Relaxed structures from a DFT study of Ge on N's site in GaN (P63mc)

They can include metastable forms and reference structures, such as a clean host or a free molecule. Learned potentials proposed many of the starting structures, and made any amorphous part.

A periodic cell (Ga78GeN77, charge +4, net moment 1 μB), relaxed in HSE06:
156
Lattice="11.1438 -2.7574 5.1846 -1.592 -8.2721 10.3692 6.3679 -5.5148 -10.3692" pbc="T T T"
N 7.964 -6.415 -8.426
Ga 6.353 -7.353 -7.795
N 6.342 -7.356 -5.842
N 12.745 -7.36 -5.844
N 9.549 -7.348 -5.828
N 4.779 -4.601 -5.833
Ga 7.923 -6.419 -5.265
Ga 11.172 -6.425 -5.254
Ga 6.366 -9.191 -5.204
Ga 4.756 -6.434 -5.195
N 9.55 -9.265 -3.364
N 7.938 -6.426 -3.288
N 11.164 -6.43 -3.281
N 6.376 -9.195 -3.23
N 12.721 -9.196 -3.226
N 15.909 -9.188 -3.23
N 4.78 -6.438 -3.238
N 3.183 -3.685 -3.235
N 6.373 -3.687 -3.238
Ga 9.549 -7.367 -3
Ga 7.957 -10.134 -2.686
Ga 11.141 -10.131 -2.677
Ga 4.78 -10.112 -2.596
Ga 14.323 -10.112 -2.594
Ga 6.367 -7.355 -2.622
Ga 12.742 -7.356 -2.618
Ga 15.917 -7.354 -2.602
Ga 4.782 -4.6 -2.6
Ga 7.96 -4.6 -2.609
N 6.31 -12.892 -0.682
Ge 9.547 -8.431 -0.748
N 6.385 -7.355 -0.652
N 4.82 -10.1 -0.638
N 14.275 -10.102 -0.633
N 8.135 -9.913 -0.636
N 10.961 -9.912 -0.63
N 3.189 -7.358 -0.641
N 12.724 -7.357 -0.649
N 4.78 -4.598 -0.643
N 7.973 -4.609 -0.647
N 11.129 -4.617 -0.64
N 3.175 -1.84 -0.645
Ga 7.88 -12.152 -0.059
Ga 11.22 -12.154 -0.047
Ga 4.743 -11.936 -0.006
Ga 14.357 -11.935 0.003
Ga 3.194 -9.191 -0.001
Ga 6.382 -9.171 0.033
Ga 12.716 -9.172 0.035
Ga 4.747 -6.429 0
Ga 14.366 -6.43 0
Ga 3.184 -3.681 0.005
Ga 6.352 -3.662 -0.006
Ga 9.555 -3.676 0.016
Ga 1.567 -0.962 -0.004
Ga 7.749 -6.309 0.124
Ga 11.359 -6.313 0.126
Ga 9.546 -10.399 0.719
N 9.552 -14.696 1.944
N 4.778 -11.939 1.939
N 8.024 -11.864 1.868
N 11.085 -11.867 1.877
N 3.177 -9.193 1.948
N 4.78 -6.443 1.946
N 6.377 -3.679 1.938
N 14.326 -11.942 1.952
N 6.361 -9.186 1.973
N 12.74 -9.186 1.974
N 1.6 -6.44 1.98
N 7.954 -6.437 1.992
N 11.147 -6.442 1.992
N 3.188 -3.675 1.957
N 9.545 -3.673 1.958
N 9.55 -9.264 2.183
Ga 6.347 -12.857 2.569
Ga 9.554 -12.883 2.602
Ga 12.756 -12.866 2.587
Ga 4.75 -10.109 2.597
Ga 14.348 -10.11 2.595
Ga 3.184 -7.36 2.602
Ga 6.339 -7.356 2.636
Ga 9.55 -7.363 2.602
Ga 12.766 -7.357 2.637
Ga 1.581 -4.598 2.573
Ga 4.786 -4.602 2.569
Ga 7.962 -4.569 2.625
Ga 11.128 -4.575 2.621
Ga 3.179 -1.837 2.575
Ga 6.374 -1.843 2.578
Ga 7.859 -10.078 2.76
Ga 11.242 -10.079 2.761
N 14.321 -15.621 4.537
N 12.736 -12.861 4.527
N 6.38 -12.85 4.508
N 9.56 -12.85 4.527
N 1.586 -10.119 4.545
N 4.77 -10.114 4.545
N 9.549 -7.365 4.544
N 1.571 -4.61 4.523
N 4.798 -4.614 4.518
N 7.937 -10.124 4.642
N 11.17 -10.121 4.643
N 3.186 -7.36 4.557
N 6.37 -7.364 4.57
N 12.739 -7.36 4.568
N 7.959 -4.596 4.558
N 11.126 -4.605 4.554
Ga 3.184 -3.718 5.049
Ga 12.735 -14.706 5.175
Ga 7.96 -11.968 5.214
Ga 11.156 -11.964 5.223
Ga 4.777 -11.948 5.176
Ga 3.18 -9.201 5.179
Ga 6.337 -9.195 5.228
Ga 9.551 -9.189 5.219
Ga 12.764 -9.19 5.235
Ga 1.587 -6.443 5.161
Ga 4.777 -6.442 5.175
Ga 7.967 -6.435 5.189
Ga 11.134 -6.446 5.19
Ga 6.368 -3.679 5.174
Ga 9.541 -3.67 5.192
N 12.733 -14.709 7.13
N 3.178 -9.209 7.134
N 1.581 -6.454 7.143
N 7.968 -6.43 7.138
N 11.142 -6.43 7.132
N 7.962 -11.969 7.154
N 11.138 -11.964 7.16
N 6.363 -9.205 7.161
N 9.551 -9.192 7.158
N 4.781 -6.451 7.152
Ga -0.033 -7.371 7.723
Ga 3.182 -7.378 7.722
Ga 6.397 -7.368 7.738
Ga 9.55 -12.878 7.77
Ga 12.736 -12.874 7.777
Ga 1.586 -10.119 7.768
Ga 4.772 -10.123 7.768
Ga 7.965 -10.121 7.775
Ga 11.143 -10.114 7.779
Ga 9.557 -7.351 7.779
N 4.78 -10.109 9.724
N 7.969 -10.132 9.727
N 11.136 -10.115 9.734
N 3.183 -7.36 9.705
N 6.423 -7.374 9.698
N 9.552 -7.348 9.732
Ga 11.16 -11.934 10.362
Ga 3.179 -9.244 10.366
Ga 6.393 -9.231 10.359
Ga 9.548 -9.186 10.359
N 11.13 -11.97 12.312
N 6.355 -9.171 12.305
N 9.538 -9.185 12.313
Ga 7.952 -10.099 12.957

A periodic cell (Ga78GeN77, charge +5), relaxed in HSE06:
156
Lattice="11.1438 -2.7574 5.1846 -1.592 -8.2721 10.3692 6.3679 -5.5148 -10.3692" pbc="T T T"
N 7.968 -6.427 -8.391
Ga 6.359 -7.356 -7.791
N 6.357 -7.369 -5.826
N 9.572 -7.369 -5.828
N 12.737 -7.345 -5.78
N 4.758 -4.598 -5.827
Ga 7.964 -6.495 -5.29
Ga 6.368 -9.22 -5.219
Ga 4.759 -6.445 -5.235
Ga 11.146 -6.427 -5.171
N 4.762 -6.44 -3.255
Ga 8.033 -4.552 -3.262
N 6.364 -9.233 -3.244
N 9.549 -9.192 -3.222
N 12.737 -9.189 -3.229
N 15.918 -9.193 -3.227
N 7.947 -6.45 -3.245
N 11.132 -6.429 -3.221
N 3.15 -3.654 -3.242
N 6.349 -3.675 -3.247
Ga 6.328 -7.424 -2.761
Ga 4.7 -4.59 -2.759
Ga 4.754 -10.129 -2.609
Ga 7.972 -10.125 -2.604
Ga 11.158 -10.117 -2.603
Ga 14.322 -10.114 -2.596
Ga 9.572 -7.368 -2.607
Ga 12.737 -7.358 -2.597
Ga 15.906 -7.357 -2.609
Ge 6.795 -5.271 -1.07
N 11.185 -10.134 -0.653
N 6.4 -7.137 -0.695
N 4.987 -4.67 -0.698
N 6.367 -12.854 -0.63
N 4.763 -10.104 -0.649
N 7.965 -10.081 -0.64
N 14.326 -10.114 -0.646
N 3.165 -7.359 -0.647
N 9.618 -7.408 -0.649
N 12.733 -7.354 -0.641
N 11.144 -4.61 -0.646
N 3.191 -1.827 -0.637
Ga 4.765 -11.966 0.016
Ga 11.171 -11.954 -0.003
Ga 7.95 -11.94 0.01
Ga 14.329 -11.943 -0.006
Ga 6.346 -9.343 0.026
Ga 9.627 -9.286 0.001
Ga 12.751 -9.193 -0.005
Ga 11.18 -6.44 0.024
Ga 14.307 -6.422 -0.034
Ga 3.025 -3.598 0.037
Ga 1.572 -0.89 0.019
Ga 4.649 -6.5 0.111
Ga 8.108 -6.956 0.276
Ga 5.99 -3.283 0.277
N 9.562 -14.706 1.946
N 11.152 -11.945 1.945
N 6.369 -9.162 1.931
N 9.56 -9.178 1.944
N 3.204 -3.682 1.937
N 4.782 -11.943 1.976
N 7.959 -11.935 1.969
N 14.329 -11.949 1.95
N 3.184 -9.183 1.952
N 12.735 -9.189 1.951
N 7.963 -6.461 2.038
N 1.592 -6.434 1.956
N 4.763 -6.436 1.996
N 11.138 -6.429 1.966
N 6.346 -3.655 2.039
N 9.547 -3.681 1.96
Ga 6.375 -12.858 2.598
Ga 9.569 -12.855 2.579
Ga 12.738 -12.855 2.597
Ga 4.761 -10.098 2.586
Ga 7.974 -10.09 2.585
Ga 11.152 -10.119 2.596
Ga 14.305 -10.123 2.578
Ga 3.148 -7.368 2.631
Ga 12.723 -7.365 2.581
Ga 1.584 -4.609 2.603
Ga 7.968 -4.589 2.611
Ga 11.165 -4.607 2.628
Ga 3.198 -1.829 2.593
Ga 6.329 -7.364 2.666
Ga 9.612 -7.377 2.678
Ga 4.744 -4.616 2.666
Ga 6.379 -1.767 2.682
N 9.584 -12.877 4.525
N 12.74 -12.871 4.545
N 1.6 -10.106 4.544
N 4.779 -10.085 4.537
N 7.966 -10.07 4.525
N 11.138 -10.111 4.544
N 12.736 -7.365 4.537
N 1.602 -4.599 4.545
N 7.959 -4.596 4.537
N 14.324 -15.625 4.562
N 6.384 -12.858 4.63
N 3.178 -7.35 4.564
N 6.362 -7.352 4.576
N 9.561 -7.35 4.585
N 4.776 -4.601 4.577
N 11.148 -4.592 4.564
Ga 4.726 -11.913 5.078
Ga 8.054 -11.892 5.086
Ga 12.738 -14.697 5.209
Ga 14.304 -11.962 5.193
Ga 11.161 -11.948 5.186
Ga 3.181 -9.179 5.191
Ga 6.373 -9.187 5.198
Ga 9.563 -9.187 5.204
Ga 12.708 -9.203 5.198
Ga 1.589 -6.434 5.192
Ga 4.767 -6.44 5.214
Ga 7.956 -6.429 5.202
Ga 11.132 -6.424 5.21
Ga 3.185 -3.689 5.2
Ga 6.371 -3.676 5.201
Ga 9.544 -3.678 5.197
N 8.034 -11.905 7.083
N 11.153 -11.945 7.139
N 3.18 -9.192 7.145
N 6.366 -9.201 7.147
N 9.555 -9.187 7.147
N 1.584 -6.437 7.143
N 7.959 -6.434 7.141
N 11.156 -6.434 7.147
N 12.733 -14.701 7.151
N 4.776 -6.439 7.151
Ga 9.583 -12.871 7.761
Ga 12.738 -12.866 7.774
Ga 1.584 -10.087 7.767
Ga 4.772 -10.081 7.762
Ga 7.967 -10.083 7.765
Ga 11.141 -10.11 7.78
Ga -0.004 -7.348 7.781
Ga 3.181 -7.339 7.769
Ga 6.371 -7.348 7.778
Ga 9.549 -7.347 7.77
N 7.942 -10.111 9.723
N 11.137 -10.111 9.734
N 4.756 -10.019 9.721
N 6.381 -7.359 9.729
N 9.546 -7.352 9.723
N 3.174 -7.297 9.725
Ga 11.19 -11.936 10.373
Ga 6.383 -9.155 10.399
Ga 9.576 -9.158 10.37
Ga 3.132 -9.079 10.372
Ga 8.242 -11.789 10.481
N 11.132 -11.945 12.325
N 6.367 -9.191 12.337
N 9.54 -9.204 12.32
Ga 7.952 -10.085 12.997

A periodic cell (Ga78GeN77, charge +4, net moment 1 μB), relaxed in HSE06:
156
Lattice="11.1438 -2.7574 5.1846 -1.592 -8.2721 10.3692 6.3679 -5.5148 -10.3692" pbc="T T T"
N 7.955 -6.444 -8.389
Ga 6.362 -7.348 -7.754
N 9.543 -7.35 -5.762
N 12.746 -7.365 -5.833
N 6.353 -7.35 -5.787
N 4.761 -4.587 -5.841
Ga 6.361 -9.217 -5.213
Ga 4.736 -6.419 -5.219
Ga 7.928 -6.42 -5.226
Ga 11.177 -6.419 -5.225
N 6.362 -9.232 -3.263
N 4.714 -6.407 -3.27
N 6.311 -3.632 -3.274
N 9.55 -9.211 -3.228
N 12.732 -9.195 -3.235
N 15.914 -9.198 -3.219
N 11.167 -6.415 -3.23
N 3.142 -3.664 -3.243
N 7.928 -6.414 -3.084
Ga 9.591 -7.37 -2.922
Ga 6.208 -7.433 -2.72
Ga 7.947 -4.414 -2.723
Ga 4.765 -10.122 -2.594
Ga 7.948 -10.124 -2.588
Ga 11.156 -10.122 -2.583
Ga 14.322 -10.12 -2.594
Ga 12.765 -7.365 -2.61
Ga 15.913 -7.354 -2.605
Ga 4.754 -4.581 -2.608
Ga 7.835 -6.376 -0.948
N 6.28 -7.383 -0.732
N 4.767 -4.591 -0.653
N 7.944 -4.5 -0.748
N 6.367 -12.87 -0.634
N 4.776 -10.112 -0.641
N 7.96 -10.099 -0.633
N 11.124 -10.092 -0.634
N 14.306 -10.114 -0.647
N 12.738 -7.365 -0.648
N 3.168 -7.349 -0.643
N 11.143 -4.578 -0.647
N 3.177 -1.837 -0.633
N 9.438 -7.259 -0.305
Ga 11.232 -6.392 -0.078
Ga 7.953 -11.956 0.002
Ga 11.142 -11.961 -0.012
Ga 14.323 -11.951 -0.001
Ga 4.781 -11.95 0
Ga 6.362 -9.198 -0.028
Ga 9.538 -9.238 0.042
Ga 12.727 -9.206 -0.003
Ga 4.748 -6.423 -0.028
Ga 14.334 -6.418 -0.015
Ga 3.185 -3.663 0.006
Ga 6.344 -3.65 -0.034
Ga 1.602 -0.91 0.022
Ge 8.937 -6.369 1.373
N 11.162 -12.021 1.938
N 3.19 -9.186 1.947
N 6.391 -9.206 1.932
N 4.8 -6.432 1.931
N 10.957 -6.41 1.944
N 6.357 -3.667 1.926
N 9.587 -3.62 1.944
N 9.531 -14.717 1.962
N 4.777 -11.959 1.954
N 7.948 -11.971 1.96
N 14.326 -11.948 1.953
N 9.601 -9.363 1.988
N 12.704 -9.193 1.956
N 1.593 -6.43 1.955
N 3.19 -3.684 1.963
Ga 6.36 -12.88 2.595
Ga 9.548 -12.882 2.582
Ga 12.754 -12.898 2.592
Ga 11.211 -10.252 2.616
Ga 7.947 -10.166 2.621
Ga 4.75 -10.139 2.58
Ga 14.304 -10.121 2.592
Ga 3.156 -7.359 2.593
Ga 12.79 -7.39 2.618
Ga 1.599 -4.603 2.606
Ga 4.778 -4.595 2.593
Ga 11.153 -4.541 2.648
Ga 3.175 -1.847 2.606
Ga 6.354 -1.801 2.583
Ga 6.151 -7.504 2.68
Ga 7.963 -4.305 2.658
Ga 9.887 -7.799 2.95
N 14.332 -15.631 4.548
N 9.564 -12.865 4.537
N 12.744 -12.876 4.542
N 1.589 -10.104 4.543
N 4.779 -10.091 4.526
N 6.381 -7.356 4.544
N 3.194 -7.347 4.539
N 12.722 -7.349 4.545
N 1.594 -4.606 4.549
N 4.786 -4.602 4.539
N 7.971 -4.604 4.531
N 6.359 -12.862 4.572
N 7.962 -10.108 4.558
N 11.146 -10.124 4.56
N 11.146 -4.598 4.574
N 9.596 -7.405 4.713
Ga 4.745 -11.926 5.147
Ga 12.746 -14.707 5.181
Ga 7.976 -11.952 5.158
Ga 11.164 -11.968 5.194
Ga 14.327 -11.951 5.177
Ga 3.181 -9.183 5.181
Ga 6.369 -9.216 5.209
Ga 12.73 -9.199 5.197
Ga 1.596 -6.44 5.196
Ga 4.764 -6.427 5.205
Ga 7.966 -6.439 5.191
Ga 3.181 -3.713 5.153
Ga 6.356 -3.677 5.195
Ga 9.57 -3.665 5.213
Ga 9.554 -9.284 5.301
Ga 11.185 -6.405 5.266
N 12.736 -14.703 7.131
N 7.992 -11.912 7.104
N 11.154 -11.947 7.141
N 3.164 -9.178 7.131
N 6.363 -9.189 7.144
N 1.593 -6.432 7.146
N 4.775 -6.433 7.143
N 7.959 -6.436 7.125
N 9.563 -9.204 7.202
N 11.155 -6.427 7.187
Ga 12.741 -12.868 7.775
Ga 9.563 -12.835 7.764
Ga 1.586 -10.095 7.786
Ga 4.749 -10.071 7.777
Ga 7.957 -10.084 7.8
Ga 11.16 -10.118 7.808
Ga 0.005 -7.349 7.782
Ga 3.178 -7.349 7.784
Ga 6.369 -7.349 7.78
Ga 9.55 -7.349 7.785
N 4.763 -10.091 9.727
N 7.956 -10.096 9.737
N 11.151 -10.108 9.749
N 9.541 -7.351 9.727
N 3.176 -7.347 9.735
N 6.367 -7.347 9.724
Ga 7.964 -11.914 10.342
Ga 11.157 -11.933 10.377
Ga 3.171 -9.183 10.371
Ga 6.36 -9.18 10.365
Ga 9.556 -9.183 10.367
N 11.132 -11.957 12.328
N 6.372 -9.207 12.318
N 9.568 -9.184 12.319
Ga 7.986 -10.047 12.97

A periodic cell (Ga78GeN77, charge +2, net moment 3 μB), relaxed in HSE06:
156
Lattice="11.1438 -2.7574 5.1846 -1.592 -8.2721 10.3692 6.3679 -5.5148 -10.3692" pbc="T T T"
N 7.961 -6.436 -8.415
Ga 6.376 -7.35 -7.762
N 6.373 -7.352 -5.81
N 9.556 -7.354 -5.818
N 12.741 -7.351 -5.833
N 4.775 -4.596 -5.834
Ga 6.369 -9.205 -5.211
Ga 4.765 -6.432 -5.209
Ga 7.964 -6.433 -5.193
Ga 11.153 -6.422 -5.206
N 6.374 -9.21 -3.259
N 9.559 -9.216 -3.255
N 4.76 -6.425 -3.257
N 11.17 -6.425 -3.256
N 6.361 -3.66 -3.255
N 12.731 -9.19 -3.217
N 15.923 -9.201 -3.214
N 7.967 -6.431 -3.202
N 3.219 -3.668 -3.238
Ga 6.324 -7.381 -2.693
Ga 9.609 -7.384 -2.688
Ga 7.969 -4.534 -2.688
Ga 4.783 -10.104 -2.601
Ga 7.963 -10.115 -2.603
Ga 11.147 -10.118 -2.583
Ga 14.325 -10.12 -2.599
Ga 12.749 -7.352 -2.591
Ga 15.911 -7.365 -2.594
Ga 4.795 -4.595 -2.602
N 6.323 -7.379 -0.719
N 9.604 -7.381 -0.716
N 7.965 -4.54 -0.715
N 6.373 -12.867 -0.641
N 4.774 -10.114 -0.646
N 7.962 -10.102 -0.641
N 11.15 -10.115 -0.636
N 14.326 -10.118 -0.65
N 3.18 -7.357 -0.647
N 12.746 -7.355 -0.64
N 4.789 -4.6 -0.64
N 11.142 -4.601 -0.639
N 3.187 -1.841 -0.641
Ga 7.964 -6.434 -0.547
Ga 4.784 -11.951 -0.006
Ga 11.151 -11.958 -0.013
Ga 14.331 -11.952 -0.008
Ga 7.961 -11.947 -0.004
Ga 6.362 -9.203 -0.024
Ga 9.561 -9.205 -0.019
Ga 12.743 -9.195 -0.008
Ga 4.762 -6.436 -0.023
Ga 11.164 -6.435 -0.019
Ga 14.336 -6.431 -0.007
Ga 3.197 -3.673 0.002
Ga 6.366 -3.662 -0.02
Ga 1.605 -0.914 0.001
N 9.528 -14.686 1.946
N 4.769 -11.981 1.945
N 11.157 -11.979 1.94
N 14.335 -11.951 1.947
N 3.174 -9.197 1.95
N 6.33 -9.247 1.941
N 9.586 -9.249 1.945
N 1.559 -6.43 1.943
N 4.705 -6.435 1.943
Ge 7.96 -6.438 1.861
N 11.218 -6.434 1.947
N 6.337 -3.621 1.944
N 9.592 -3.625 1.948
N 7.953 -11.939 1.951
N 12.743 -9.195 1.951
N 3.188 -3.679 1.955
Ga 6.371 -12.874 2.59
Ga 9.545 -12.855 2.58
Ga 12.75 -12.873 2.588
Ga 4.726 -10.174 2.589
Ga 11.192 -10.176 2.59
Ga 7.956 -10.116 2.6
Ga 14.332 -10.12 2.583
Ga 3.101 -7.365 2.594
Ga 12.822 -7.362 2.595
Ga 1.594 -4.599 2.592
Ga 4.769 -4.592 2.601
Ga 11.162 -4.59 2.608
Ga 3.179 -1.839 2.592
Ga 6.339 -1.765 2.588
Ga 6.026 -7.548 2.731
Ga 9.896 -7.548 2.733
Ga 7.963 -4.205 2.733
N 14.333 -15.625 4.542
N 6.371 -12.866 4.549
N 9.56 -12.862 4.53
N 12.74 -12.872 4.54
N 1.591 -10.111 4.543
N 4.771 -10.111 4.537
N 7.96 -10.102 4.544
N 11.146 -10.118 4.539
N 3.178 -7.354 4.543
N 12.749 -7.354 4.545
N 1.595 -4.606 4.537
N 4.783 -4.601 4.545
N 6.334 -7.374 4.598
N 9.592 -7.372 4.6
N 7.963 -4.558 4.599
N 11.149 -4.596 4.553
Ga 12.741 -14.705 5.183
Ga 4.767 -11.951 5.165
Ga 11.152 -11.958 5.184
Ga 14.326 -11.953 5.177
Ga 7.973 -11.949 5.162
Ga 3.178 -9.193 5.186
Ga 6.364 -9.231 5.221
Ga 9.556 -9.23 5.22
Ga 12.734 -9.195 5.178
Ga 1.584 -6.438 5.188
Ga 4.741 -6.42 5.223
Ga 7.961 -6.436 5.167
Ga 11.185 -6.415 5.225
Ga 3.179 -3.686 5.164
Ga 6.337 -3.656 5.22
Ga 9.588 -3.659 5.223
N 12.74 -14.711 7.132
N 11.144 -11.95 7.135
N 7.985 -11.933 7.113
N 3.184 -9.185 7.136
N 1.596 -6.435 7.138
N 7.959 -6.438 7.112
N 6.368 -9.2 7.153
N 9.547 -9.194 7.151
N 4.774 -6.436 7.155
N 11.151 -6.428 7.156
Ga 9.558 -12.867 7.769
Ga 12.725 -12.877 7.775
Ga 1.599 -10.105 7.776
Ga 4.766 -10.101 7.779
Ga 7.962 -10.107 7.786
Ga 11.13 -10.118 7.784
Ga 0.01 -7.353 7.775
Ga 3.18 -7.353 7.783
Ga 6.372 -7.356 7.772
Ga 9.551 -7.351 7.769
N 4.774 -10.103 9.73
N 7.964 -10.108 9.733
N 11.143 -10.116 9.732
N 6.375 -7.355 9.722
N 9.55 -7.354 9.717
N 3.182 -7.349 9.732
Ga 11.147 -11.95 10.37
Ga 7.973 -11.938 10.353
Ga 3.179 -9.184 10.362
Ga 6.371 -9.188 10.361
Ga 9.558 -9.186 10.359
N 11.147 -11.951 12.323
N 6.375 -9.193 12.319
N 9.577 -9.175 12.312
Ga 7.998 -10.044 12.962

A periodic cell (Ga78GeN77, charge +1, net moment 2 μB), relaxed in HSE06:
156
Lattice="11.1438 -2.7574 5.1846 -1.592 -8.2721 10.3692 6.3679 -5.5148 -10.3692" pbc="T T T"
N 7.954 -6.434 -8.406
Ga 6.353 -7.357 -7.796
N 6.356 -7.355 -5.846
N 9.57 -7.367 -5.84
N 12.733 -7.345 -5.802
N 4.759 -4.606 -5.846
Ga 7.963 -6.481 -5.264
Ga 6.376 -9.181 -5.186
Ga 4.777 -6.434 -5.189
Ga 11.14 -6.432 -5.179
N 7.964 -6.489 -3.304
N 6.319 -3.644 -3.308
N 6.368 -9.195 -3.234
N 9.555 -9.205 -3.232
N 12.736 -9.192 -3.235
N 15.908 -9.198 -3.245
N 4.785 -6.428 -3.229
N 11.136 -6.432 -3.223
N 3.176 -3.673 -3.235
Ga 7.953 -4.596 -3.051
Ga 4.776 -10.107 -2.591
Ga 7.96 -10.114 -2.592
Ga 11.152 -10.121 -2.597
Ga 14.323 -10.114 -2.593
Ga 6.366 -7.362 -2.596
Ga 9.56 -7.374 -2.593
Ga 12.733 -7.358 -2.591
Ga 15.903 -7.364 -2.611
Ga 4.764 -4.591 -2.599
Ge 7.94 -4.613 -0.664
N 6.355 -12.869 -0.633
N 11.184 -10.152 -0.647
N 4.754 -10.136 -0.641
N 7.955 -10.116 -0.636
N 14.335 -10.109 -0.64
N 9.628 -7.48 -0.644
N 6.34 -7.421 -0.64
N 12.74 -7.356 -0.638
N 3.192 -7.346 -0.637
N 4.707 -4.579 -0.641
N 11.22 -4.599 -0.639
N 3.164 -1.829 -0.634
Ga 4.762 -11.962 0.009
Ga 11.16 -11.969 -0.004
Ga 7.939 -11.941 0.004
Ga 14.33 -11.941 0
Ga 9.597 -9.285 0.003
Ga 6.339 -9.246 -0.001
Ga 12.745 -9.197 -0.002
Ga 11.148 -6.453 0.008
Ga 4.785 -6.427 0.009
Ga 14.325 -6.437 -0.004
Ga 3.117 -3.67 0.002
Ga 1.576 -0.914 0.009
Ga 8.013 -6.762 0.089
Ga 6.111 -3.462 0.089
N 11.15 -11.956 1.949
N 3.183 -9.187 1.946
N 6.363 -9.2 1.949
N 9.543 -14.697 1.952
N 4.769 -11.953 1.964
N 7.954 -11.948 1.962
N 14.332 -11.946 1.955
N 9.565 -9.21 1.955
N 12.741 -9.195 1.953
N 7.963 -6.493 2.012
N 1.593 -6.432 1.953
N 4.78 -6.432 1.959
N 11.139 -6.438 1.958
N 3.171 -3.679 1.952
N 9.583 -3.66 2.01
N 6.324 -3.647 2.008
Ga 6.364 -12.868 2.589
Ga 9.557 -12.863 2.583
Ga 12.741 -12.863 2.593
Ga 4.769 -10.106 2.577
Ga 7.961 -10.103 2.582
Ga 11.157 -10.122 2.596
Ga 14.334 -10.107 2.594
Ga 3.182 -7.351 2.589
Ga 6.346 -7.374 2.621
Ga 9.575 -7.382 2.626
Ga 12.735 -7.36 2.587
Ga 1.583 -4.597 2.597
Ga 4.748 -4.605 2.619
Ga 7.946 -4.608 2.562
Ga 11.171 -4.617 2.627
Ga 3.186 -1.843 2.58
Ga 6.359 -1.806 2.628
N 9.57 -12.874 4.532
N 12.739 -12.867 4.545
N 1.627 -10.116 4.54
N 4.782 -10.091 4.526
N 7.967 -10.091 4.532
N 11.148 -10.115 4.548
N 12.705 -7.36 4.539
N 3.185 -7.348 4.543
N 1.593 -4.591 4.547
N 7.95 -4.602 4.521
N 14.315 -15.627 4.565
N 6.369 -12.866 4.567
N 6.359 -7.361 4.563
N 9.55 -7.36 4.565
N 4.772 -4.604 4.561
N 11.138 -4.602 4.564
Ga 4.731 -11.924 5.102
Ga 8.002 -11.924 5.108
Ga 12.729 -14.698 5.196
Ga 11.154 -11.949 5.185
Ga 14.325 -11.944 5.179
Ga 3.198 -9.18 5.183
Ga 6.372 -9.195 5.189
Ga 9.562 -9.194 5.191
Ga 12.738 -9.194 5.184
Ga 1.603 -6.425 5.186
Ga 4.773 -6.439 5.196
Ga 7.953 -6.436 5.179
Ga 11.131 -6.441 5.196
Ga 3.186 -3.685 5.189
Ga 6.367 -3.679 5.18
Ga 9.534 -3.686 5.174
N 12.727 -14.703 7.141
N 8.003 -11.926 7.074
N 11.149 -11.948 7.139
N 3.177 -9.182 7.134
N 6.371 -9.202 7.145
N 9.557 -9.191 7.143
N 1.586 -6.434 7.137
N 4.777 -6.445 7.143
N 7.956 -6.435 7.134
N 11.141 -6.437 7.14
Ga 9.564 -12.869 7.769
Ga 12.743 -12.867 7.772
Ga 1.595 -10.109 7.78
Ga 4.766 -10.093 7.773
Ga 7.967 -10.103 7.771
Ga 11.149 -10.109 7.776
Ga 0 -7.351 7.783
Ga 6.371 -7.357 7.778
Ga 3.178 -7.344 7.777
Ga 9.548 -7.348 7.771
N 11.155 -10.105 9.734
N 4.709 -9.981 9.723
N 8.003 -10.045 9.731
N 6.385 -7.361 9.731
N 3.163 -7.306 9.728
N 9.563 -7.323 9.725
Ga 11.221 -11.941 10.375
Ga 6.363 -9.185 10.379
Ga 3.125 -9.114 10.372
Ga 9.599 -9.128 10.375
Ga 8.275 -11.766 10.499
N 11.146 -11.948 12.326
N 6.366 -9.193 12.33
N 9.553 -9.189 12.325
Ga 7.957 -10.078 12.998
